Relaxed structures from a DFT study of Au on Rh's site at the intrinsic stacking fault on (111) in Rh (Fm-3m)

They can include metastable forms and reference structures, such as a clean host or a free molecule. Learned potentials proposed many of the starting structures, and made any amorphous part.

A guest at one site (AuRh131), relaxed in r2SCAN:
132
Lattice="8.0634 -4.6554 0 0 9.3109 0 0 0 24.1441" pbc="T T T"
Rh 4.032 -2.328 -0.002
Rh 6.719 -2.327 -0.002
Rh 5.376 0 -0.002
Rh 4.032 2.328 -0.002
Rh 6.72 2.328 -0.002
Rh 0 4.655 -0.002
Rh 2.688 4.655 -0.002
Rh 5.376 4.655 -0.002
Rh 1.344 6.983 -0.002
Rh 5.375 -3.103 2.189
Rh 1.344 -0.776 2.188
Rh 4.031 -0.776 2.188
Rh 6.719 -0.776 2.189
Rh 0 1.552 2.188
Rh 2.688 1.552 2.188
Rh 5.376 1.553 2.189
Rh 1.344 3.879 2.188
Rh 4.033 3.88 2.189
Rh 6.72 3.88 2.188
Rh 0 6.206 2.189
Rh 2.687 6.206 2.189
Rh 2.689 -1.552 4.378
Rh 5.378 -1.553 4.385
Rh 1.344 0.776 4.38
Rh 4.032 0.775 4.378
Rh 6.72 0.776 4.38
Rh 0.001 3.105 4.378
Rh 2.687 3.105 4.378
Rh 5.374 3.102 4.385
Rh 8.062 3.104 4.378
Rh 1.344 5.434 4.385
Rh 4.032 5.431 4.38
Rh 6.719 5.43 4.378
Rh 6.715 -2.325 6.572
Rh 2.689 -0.001 6.572
Rh 5.375 0.002 6.576
Rh 8.062 -0.002 6.576
Rh 1.344 2.329 6.572
Rh 4.036 2.33 6.572
Rh 6.721 2.328 6.576
Rh 2.689 4.654 6.576
Rh 5.377 4.657 6.576
Rh 8.062 4.655 6.572
Rh 1.344 6.978 6.572
Rh 4.03 6.983 6.576
Rh 8.041 -3.091 8.731
Rh 2.71 1.565 8.731
Rh 1.344 8.509 8.731
Rh 5.373 -3.101 8.767
Rh 4.025 -0.772 8.772
Rh 6.716 -0.774 8.767
Rh 5.379 1.554 8.767
Rh 1.344 3.872 8.772
Rh 4.035 3.881 8.767
Rh 6.726 3.883 8.772
Rh 0 6.203 8.767
Rh 2.687 6.203 8.767
Rh 5.377 -1.553 10.967
Rh 8.046 -1.515 10.965
Au 1.344 0.776 10.963
Rh 4.072 0.773 10.965
Rh 6.72 0.776 10.963
Rh 2.705 3.14 10.965
Rh 5.374 3.103 10.967
Rh 8.041 3.07 10.965
Rh 1.344 5.433 10.967
Rh 4.032 5.431 10.963
Rh 6.679 5.428 10.965
Rh 2.711 7.726 10.965
Rh 5.373 -3.102 13.184
Rh 8.046 -3.093 13.217
Rh 4.028 -0.774 13.18
Rh 6.717 -0.774 13.184
Rh 2.706 1.562 13.217
Rh 5.378 1.553 13.184
Rh 1.344 3.875 13.18
Rh 4.034 3.881 13.184
Rh 6.723 3.882 13.18
Rh 0 6.204 13.184
Rh 2.688 6.204 13.184
Rh 1.344 8.514 13.217
Rh 5.374 -1.551 15.373
Rh 8.062 -1.549 15.378
Rh 1.344 0.776 15.37
Rh 4.035 0.776 15.378
Rh 6.72 0.776 15.374
Rh 2.689 3.107 15.378
Rh 5.377 3.105 15.373
Rh 8.062 3.101 15.378
Rh 1.344 5.429 15.373
Rh 4.032 5.431 15.374
Rh 6.716 5.431 15.378
Rh 2.69 7.756 15.378
Rh 4.031 -2.327 17.563
Rh 6.718 -2.327 17.565
Rh 0.001 0 17.564
Rh 2.687 0 17.564
Rh 5.375 0 17.563
Rh 1.344 2.327 17.564
Rh 4.033 2.329 17.565
Rh 6.72 2.328 17.563
Rh 0 4.655 17.563
Rh 2.688 4.655 17.563
Rh 5.376 4.656 17.563
Rh 1.344 6.981 17.565
Rh 5.376 -3.104 19.759
Rh 1.344 -0.776 19.759
Rh 4.032 -0.776 19.758
Rh 6.72 -0.776 19.759
Rh 0 1.552 19.759
Rh 2.688 1.552 19.759
Rh 5.375 1.551 19.759
Rh 1.344 3.88 19.758
Rh 4.031 3.879 19.759
Rh 6.719 3.879 19.758
Rh 0 6.208 19.759
Rh 2.688 6.208 19.759
Rh 6.719 -3.88 21.95
Rh 2.688 -1.552 21.95
Rh 4.032 0.775 21.95
Rh 6.72 0.776 21.95
Rh 0 3.104 21.95
Rh 2.688 3.104 21.95
Rh 4.032 5.431 21.95
Rh -0.001 7.759 21.95
Rh 5.375 -1.552 21.95
Rh 1.344 0.776 21.951
Rh 5.376 3.104 21.95
Rh 1.344 5.431 21.95
Rh 0 0 24.14
Rh 2.687 0 24.14
Rh 1.344 2.327 24.14

A guest at one site (AuRh131), relaxed in r2SCAN:
132
Lattice="8.0634 -4.6554 0 0 9.3109 0 0 0 24.1441" pbc="T T T"
Rh 5.376 -3.104 2.187
Rh 8.062 -3.104 2.184
Rh 4.033 -0.777 2.184
Rh 6.722 -0.777 2.192
Rh 2.688 1.552 2.185
Rh 5.377 1.551 2.184
Rh 1.344 3.881 2.184
Rh 4.032 3.881 2.184
Rh 6.717 3.878 2.192
Rh 0 6.207 2.187
Rh 2.688 6.21 2.192
Rh 1.342 8.534 2.184
Rh 6.72 -3.879 4.381
Rh 5.375 -1.552 4.381
Rh 8.062 -1.551 4.378
Rh 1.343 0.775 4.373
Rh 4.033 0.775 4.373
Rh 6.719 0.777 4.381
Rh 2.688 3.105 4.373
Rh 5.378 3.105 4.378
Rh 1.343 5.43 4.381
Rh 4.032 5.43 4.381
Rh 0.001 7.759 4.381
Rh 2.688 7.757 4.378
Rh 2.688 -0.028 6.539
Rh 1.32 2.342 6.539
Rh 4.056 2.342 6.539
Rh 6.716 -2.324 6.577
Rh 0.007 0.004 6.582
Rh 5.369 0.004 6.582
Rh 8.058 0.002 6.577
Rh 6.724 2.331 6.577
Rh 2.688 4.648 6.582
Rh 5.381 4.657 6.577
Rh 1.345 6.978 6.577
Rh 4.031 6.978 6.577
Rh 5.376 -3.104 8.773
Rh 8.024 -3.104 8.776
Rh 4.051 -0.81 8.776
Rh 6.719 -0.776 8.777
Au 2.688 1.552 8.762
Rh 5.415 1.552 8.776
Rh 1.324 3.913 8.776
Rh 4.051 3.913 8.776
Rh 6.72 3.88 8.777
Rh 0 6.207 8.773
Rh 2.688 6.207 8.777
Rh 1.324 8.501 8.776
Rh 5.379 -1.553 10.972
Rh 2.688 -1.549 10.967
Rh 1.331 0.768 11.008
Rh 4.045 0.768 11.008
Rh 6.722 0.774 10.972
Rh 0.002 3.102 10.967
Rh 2.688 3.119 11.008
Rh 5.374 3.102 10.967
Rh 8.06 3.103 10.972
Rh 1.345 5.434 10.972
Rh 4.031 5.434 10.972
Rh 6.717 5.429 10.972
Rh 5.376 -3.104 13.182
Rh 8.06 -3.103 13.186
Rh 4.032 -0.779 13.186
Rh 6.719 -0.775 13.182
Rh 2.688 1.552 13.185
Rh 5.379 1.553 13.186
Rh 1.341 3.882 13.186
Rh 4.034 3.882 13.186
Rh 6.72 3.88 13.182
Rh 0 6.207 13.182
Rh 2.688 6.206 13.182
Rh 1.343 8.532 13.186
Rh 6.719 -3.88 15.371
Rh 2.688 -1.552 15.371
Rh 5.376 -1.553 15.371
Rh 1.344 0.776 15.373
Rh 4.032 0.776 15.373
Rh 6.721 0.776 15.371
Rh 0 3.104 15.371
Rh 2.688 3.104 15.373
Rh 5.376 3.104 15.371
Rh 1.344 5.432 15.371
Rh 4.032 5.432 15.371
Rh -0.001 7.758 15.371
Rh 4.032 -2.327 17.561
Rh 6.72 -2.328 17.561
Rh 0 0 17.561
Rh 2.688 0 17.561
Rh 5.376 0 17.561
Rh 1.344 2.328 17.561
Rh 4.032 2.328 17.561
Rh 6.719 2.328 17.561
Rh 0 4.655 17.561
Rh 2.688 4.656 17.561
Rh 5.375 4.655 17.561
Rh 1.344 6.984 17.561
Rh 5.376 -3.104 19.756
Rh 1.344 -0.776 19.755
Rh 4.032 -0.776 19.755
Rh 6.719 -0.776 19.756
Rh 0 1.552 19.755
Rh 2.688 1.552 19.757
Rh 5.376 1.552 19.755
Rh 1.344 3.88 19.755
Rh 4.032 3.88 19.755
Rh 6.72 3.88 19.756
Rh 0 6.207 19.756
Rh 2.688 6.207 19.756
Rh 6.72 -3.879 21.948
Rh 2.688 -1.552 21.948
Rh 5.376 -1.552 21.948
Rh 1.344 0.776 21.946
Rh 4.031 0.776 21.946
Rh 6.719 0.776 21.948
Rh 0 3.104 21.948
Rh 2.688 3.103 21.946
Rh 5.376 3.104 21.948
Rh 1.344 5.431 21.948
Rh 4.032 5.431 21.948
Rh 0 7.759 21.948
Rh 4.031 -2.328 24.14
Rh 6.72 -2.327 24.14
Rh 0.001 0 24.138
Rh 2.688 0 24.138
Rh 5.375 0 24.138
Rh 1.344 2.328 24.138
Rh 4.032 2.328 24.138
Rh 6.72 2.328 24.14
Rh 0 4.655 24.14
Rh 2.688 4.654 24.138
Rh 5.376 4.655 24.14
Rh 1.344 6.983 24.14

A guest at one site (AuRh131), relaxed in r2SCAN:
132
Lattice="8.0634 -4.6554 0 0 9.3109 0 0 0 24.1441" pbc="T T T"
Rh 4.034 -2.329 -0.002
Rh 4.03 2.327 -0.002
Rh 0 4.658 -0.002
Rh 5.374 -3.102 2.184
Rh 1.345 -0.777 2.181
Rh 4.031 -0.774 2.186
Rh 6.718 -0.777 2.186
Rh 0 1.554 2.181
Rh 2.69 1.553 2.184
Rh 5.377 1.551 2.186
Rh 1.345 3.878 2.186
Rh 4.032 3.881 2.186
Rh 6.718 3.879 2.181
Rh 0 6.205 2.184
Rh 2.686 6.207 2.186
Rh 6.699 -3.867 4.346
Rh 1.365 0.788 4.346
Rh 0 7.735 4.346
Rh 5.371 -1.55 4.38
Rh 2.683 -1.549 4.385
Rh 4.035 0.779 4.38
Rh 6.721 0.771 4.38
Rh 0 3.098 4.385
Rh 2.692 3.105 4.38
Rh 5.381 3.106 4.385
Rh 1.343 5.427 4.38
Rh 4.028 5.434 4.38
Rh 4.032 -2.328 6.584
Rh 6.699 -2.292 6.584
Au 0 0 6.583
Rh 2.729 0 6.584
Rh 5.376 0 6.584
Rh 4.032 2.328 6.584
Rh 6.699 2.292 6.584
Rh 1.364 2.363 6.584
Rh 0 4.655 6.584
Rh 2.688 4.655 6.584
Rh 5.335 4.656 6.584
Rh 1.364 6.948 6.584
Rh 5.38 -3.106 8.777
Rh 1.365 -0.788 8.818
Rh 4.036 -0.78 8.782
Rh 6.721 -0.771 8.782
Rh 2.683 1.549 8.777
Rh 0 1.576 8.818
Rh 5.37 1.551 8.782
Rh 1.342 3.885 8.782
Rh 4.028 3.875 8.782
Rh 6.698 3.867 8.818
Rh 0 6.213 8.777
Rh 2.693 6.206 8.782
Rh 6.717 -3.878 10.98
Rh 2.689 -1.553 10.975
Rh 5.378 -1.551 10.97
Rh 1.347 0.778 10.98
Rh 4.031 0.774 10.97
Rh 6.718 0.778 10.97
Rh 0 3.105 10.975
Rh 2.686 3.104 10.97
Rh 5.374 3.103 10.975
Rh 1.345 5.433 10.97
Rh 4.032 5.429 10.97
Rh 0 7.756 10.98
Rh 5.374 -3.103 13.182
Rh 1.345 -0.776 13.184
Rh 4.032 -0.776 13.179
Rh 6.719 -0.776 13.179
Rh 0 1.553 13.184
Rh 2.689 1.552 13.182
Rh 5.376 1.552 13.179
Rh 1.344 3.88 13.179
Rh 4.032 3.88 13.179
Rh 6.719 3.879 13.184
Rh 0 6.206 13.182
Rh 2.688 6.207 13.179
Rh 6.719 -3.879 15.369
Rh 2.689 -1.552 15.368
Rh 5.376 -1.552 15.368
Rh 1.345 0.776 15.369
Rh 4.031 0.775 15.368
Rh 6.719 0.776 15.368
Rh 0 3.105 15.368
Rh 2.687 3.104 15.368
Rh 5.375 3.103 15.368
Rh 1.344 5.432 15.368
Rh 4.032 5.431 15.368
Rh 0 7.758 15.369
Rh 4.031 -2.328 17.559
Rh 6.719 -2.327 17.557
Rh 0 0 17.558
Rh 2.688 0 17.557
Rh 5.376 0 17.558
Rh 1.344 2.328 17.557
Rh 4.032 2.328 17.559
Rh 6.72 2.327 17.557
Rh 0 4.655 17.559
Rh 2.688 4.655 17.558
Rh 5.375 4.656 17.557
Rh 1.344 6.983 17.557
Rh 5.376 -3.104 19.754
Rh 1.344 -0.776 19.751
Rh 4.032 -0.776 19.753
Rh 6.72 -0.776 19.753
Rh 0 1.552 19.751
Rh 2.688 1.552 19.754
Rh 5.376 1.552 19.753
Rh 1.344 3.879 19.753
Rh 4.032 3.88 19.753
Rh 6.72 3.88 19.751
Rh 0 6.207 19.754
Rh 2.688 6.207 19.753
Rh 6.719 -3.879 21.945
Rh 2.687 -1.551 21.944
Rh 5.375 -1.552 21.946
Rh 1.344 0.776 21.945
Rh 4.032 0.776 21.946
Rh 6.72 0.775 21.946
Rh 0 3.102 21.944
Rh 2.689 3.104 21.946
Rh 5.377 3.104 21.944
Rh 1.344 5.431 21.946
Rh 4.031 5.432 21.946
Rh 0 7.759 21.945
Rh 6.72 -2.327 24.135
Rh 0 0 24.136
Rh 2.688 -0.001 24.135
Rh 5.376 0 24.137
Rh 1.344 2.329 24.135
Rh 6.719 2.328 24.135
Rh 2.688 4.655 24.137
Rh 5.375 4.655 24.135
Rh 1.345 6.983 24.135

A guest at one site (AuRh131), relaxed in r2SCAN:
132
Lattice="8.0634 -4.6554 0 0 9.3109 0 0 0 24.1441" pbc="T T T"
Rh 5.376 -3.104 2.193
Rh 8.023 -3.104 2.193
Rh 4.052 -0.811 2.193
Rh 6.72 -0.776 2.192
Au 2.688 1.552 2.194
Rh 5.416 1.552 2.193
Rh 1.324 3.915 2.193
Rh 4.052 3.915 2.193
Rh 6.719 3.879 2.192
Rh 0 6.207 2.193
Rh 2.688 6.207 2.192
Rh 1.324 8.5 2.193
Rh 5.381 -1.553 4.393
Rh 2.688 -1.546 4.389
Rh 1.322 0.763 4.428
Rh 4.053 0.763 4.428
Rh 6.723 0.772 4.393
Rh 0.005 3.101 4.389
Rh 2.688 3.128 4.428
Rh 5.371 3.101 4.389
Rh 8.059 3.102 4.393
Rh 1.345 5.436 4.393
Rh 4.031 5.436 4.393
Rh 6.716 5.428 4.393
Rh 4.033 -2.326 6.59
Rh 6.72 -2.33 6.59
Rh 2.688 -0.002 6.596
Rh 5.377 -0.001 6.593
Rh 1.342 2.329 6.596
Rh 4.033 2.329 6.596
Rh 6.719 2.326 6.59
Rh 0.002 4.656 6.59
Rh 2.688 4.657 6.593
Rh 5.374 4.656 6.59
Rh 8.062 4.655 6.593
Rh 1.343 6.985 6.59
Rh 5.376 -3.104 8.781
Rh 8.062 -3.103 8.784
Rh 4.031 -0.777 8.784
Rh 6.717 -0.775 8.776
Rh 2.688 1.552 8.783
Rh 5.377 1.553 8.784
Rh 1.342 3.88 8.784
Rh 4.033 3.88 8.784
Rh 6.722 3.881 8.776
Rh 0 6.207 8.781
Rh 2.688 6.205 8.776
Rh 1.344 8.533 8.784
Rh 6.719 -3.88 10.968
Rh 2.688 -1.55 10.97
Rh 5.376 -1.552 10.968
Rh 1.344 0.776 10.97
Rh 4.032 0.776 10.97
Rh 6.72 0.775 10.968
Rh 0.002 3.103 10.97
Rh 2.688 3.104 10.97
Rh 5.374 3.103 10.97
Rh 1.344 5.432 10.968
Rh 4.032 5.432 10.968
Rh -0.001 7.759 10.968
Rh 5.376 -3.104 13.175
Rh 1.344 -0.776 13.177
Rh 4.032 -0.776 13.177
Rh 6.72 -0.776 13.176
Rh 0 1.552 13.177
Rh 2.688 1.552 13.177
Rh 5.376 1.552 13.177
Rh 1.344 3.88 13.177
Rh 4.032 3.88 13.177
Rh 6.719 3.88 13.176
Rh 0 6.207 13.175
Rh 2.688 6.207 13.176
Rh 6.719 -3.88 15.364
Rh 2.688 -1.552 15.364
Rh 5.376 -1.552 15.364
Rh 1.344 0.776 15.362
Rh 4.031 0.776 15.362
Rh 6.72 0.776 15.364
Rh -0.001 3.104 15.364
Rh 2.688 3.103 15.362
Rh 5.376 3.104 15.364
Rh 1.344 5.432 15.364
Rh 4.032 5.432 15.364
Rh 0 7.759 15.364
Rh 4.032 -2.328 17.554
Rh 6.719 -2.327 17.554
Rh 0.001 0.001 17.552
Rh 2.688 0 17.553
Rh 5.375 0.001 17.552
Rh 1.344 2.328 17.553
Rh 4.032 2.328 17.553
Rh 6.72 2.328 17.554
Rh 0 4.655 17.554
Rh 2.688 4.654 17.552
Rh 5.376 4.655 17.554
Rh 1.344 6.983 17.554
Rh 5.376 -3.104 19.749
Rh 8.063 -3.104 19.746
Rh 4.033 -0.776 19.746
Rh 2.688 1.552 19.747
Rh 5.377 1.551 19.746
Rh 1.344 3.881 19.746
Rh 4.032 3.881 19.746
Rh 0 6.207 19.749
Rh 1.343 8.535 19.746
Rh 6.722 -0.777 19.754
Rh 6.717 3.878 19.754
Rh 2.688 6.21 19.754
Rh 6.721 -3.878 21.943
Rh 5.374 -1.552 21.943
Rh 8.061 -1.551 21.94
Rh 1.343 0.775 21.936
Rh 4.033 0.775 21.936
Rh 6.719 0.778 21.943
Rh 2.688 3.105 21.936
Rh 5.378 3.105 21.94
Rh 1.343 5.43 21.943
Rh 4.033 5.43 21.943
Rh 0.002 7.759 21.943
Rh 2.688 7.757 21.94
Rh 6.716 -2.325 24.136
Rh 0.005 0.003 24.14
Rh 2.688 -0.024 24.102
Rh 5.37 0.003 24.14
Rh 8.059 0.001 24.136
Rh 1.323 2.34 24.102
Rh 4.052 2.34 24.102
Rh 6.723 2.331 24.136
Rh 2.688 4.649 24.14
Rh 5.38 4.657 24.136
Rh 1.345 6.978 24.136
Rh 4.031 6.978 24.136

A guest at one site (AuRh131), relaxed in r2SCAN:
132
Lattice="8.0634 -4.6554 0 0 9.3109 0 0 0 24.1441" pbc="T T T"
Rh 4.032 -2.328 -0.002
Rh 6.699 -2.293 -0.002
Au 0 0 -0.002
Rh 2.728 0 -0.002
Rh 5.376 0 -0.002
Rh 4.032 2.328 -0.002
Rh 6.699 2.293 -0.002
Rh 1.364 2.363 -0.002
Rh 0 4.655 -0.002
Rh 2.688 4.655 -0.002
Rh 5.335 4.655 -0.002
Rh 1.364 6.948 -0.002
Rh 5.381 -3.107 2.194
Rh 1.364 -0.788 2.234
Rh 4.035 -0.779 2.199
Rh 6.721 -0.771 2.199
Rh 2.682 1.549 2.194
Rh 0 1.575 2.234
Rh 5.371 1.55 2.199
Rh 1.343 3.884 2.199
Rh 4.028 3.876 2.199
Rh 6.699 3.868 2.234
Rh 0 6.213 2.194
Rh 2.692 6.206 2.199
Rh 6.718 -3.879 4.4
Rh 2.69 -1.553 4.396
Rh 5.378 -1.552 4.392
Rh 1.345 0.777 4.4
Rh 4.031 0.774 4.392
Rh 6.718 0.777 4.392
Rh 0 3.106 4.396
Rh 2.686 3.104 4.392
Rh 5.373 3.102 4.396
Rh 1.345 5.433 4.392
Rh 4.033 5.43 4.392
Rh 0 7.757 4.4
Rh 4.03 -2.327 6.584
Rh 6.719 -2.327 6.592
Rh 0 0 6.591
Rh 2.689 0.001 6.592
Rh 5.376 0 6.589
Rh 1.345 2.328 6.592
Rh 4.034 2.329 6.584
Rh 6.72 2.327 6.592
Rh 0 4.653 6.584
Rh 2.688 4.655 6.589
Rh 5.375 4.656 6.592
Rh 1.344 6.982 6.592
Rh 5.376 -3.104 8.781
Rh 1.344 -0.776 8.78
Rh 4.032 -0.776 8.778
Rh 6.72 -0.775 8.778
Rh 0 1.552 8.78
Rh 2.688 1.552 8.781
Rh 5.375 1.552 8.778
Rh 1.344 3.88 8.778
Rh 4.031 3.879 8.778
Rh 6.72 3.88 8.78
Rh 0 6.207 8.781
Rh 2.688 6.207 8.778
Rh 6.72 -3.88 10.968
Rh 2.688 -1.552 10.966
Rh 5.376 -1.552 10.966
Rh 1.344 0.776 10.968
Rh 4.032 0.776 10.966
Rh 6.719 0.776 10.966
Rh 0 3.104 10.966
Rh 2.688 3.104 10.966
Rh 5.375 3.103 10.966
Rh 1.344 5.431 10.966
Rh 4.032 5.431 10.966
Rh 0 7.759 10.968
Rh 5.375 -3.103 13.175
Rh 1.344 -0.776 13.173
Rh 4.032 -0.776 13.175
Rh 6.719 -0.776 13.175
Rh 0 1.552 13.173
Rh 2.688 1.552 13.175
Rh 5.376 1.552 13.175
Rh 1.344 3.879 13.175
Rh 4.032 3.88 13.175
Rh 6.72 3.88 13.173
Rh 0 6.207 13.175
Rh 2.688 6.207 13.175
Rh 6.72 -3.88 15.361
Rh 2.688 -1.552 15.36
Rh 5.375 -1.552 15.362
Rh 1.344 0.776 15.361
Rh 4.032 0.776 15.362
Rh 6.72 0.775 15.362
Rh 0 3.103 15.36
Rh 2.688 3.104 15.362
Rh 5.376 3.104 15.36
Rh 1.344 5.431 15.362
Rh 4.031 5.432 15.362
Rh 0 7.759 15.361
Rh 6.72 -2.327 17.549
Rh 0 0 17.55
Rh 2.689 -0.001 17.549
Rh 1.344 2.329 17.549
Rh 6.719 2.327 17.549
Rh 5.375 4.655 17.549
Rh 1.345 6.983 17.549
Rh 4.034 -2.329 17.557
Rh 5.376 0 17.552
Rh 4.03 2.327 17.557
Rh 0 4.658 17.557
Rh 2.688 4.655 17.552
Rh 5.373 -3.102 19.745
Rh 1.345 -0.777 19.741
Rh 4.031 -0.774 19.748
Rh 6.718 -0.777 19.748
Rh 0 1.554 19.741
Rh 2.69 1.553 19.745
Rh 5.378 1.552 19.748
Rh 1.345 3.878 19.748
Rh 4.033 3.881 19.748
Rh 6.718 3.879 19.741
Rh 0 6.205 19.745
Rh 2.686 6.207 19.748
Rh 6.699 -3.868 21.907
Rh 5.371 -1.55 21.942
Rh 2.682 -1.549 21.947
Rh 1.364 0.788 21.907
Rh 4.035 0.779 21.942
Rh 6.721 0.771 21.942
Rh 0 3.097 21.947
Rh 2.692 3.105 21.942
Rh 5.381 3.107 21.947
Rh 1.343 5.427 21.942
Rh 4.028 5.435 21.942
Rh 0 7.735 21.907
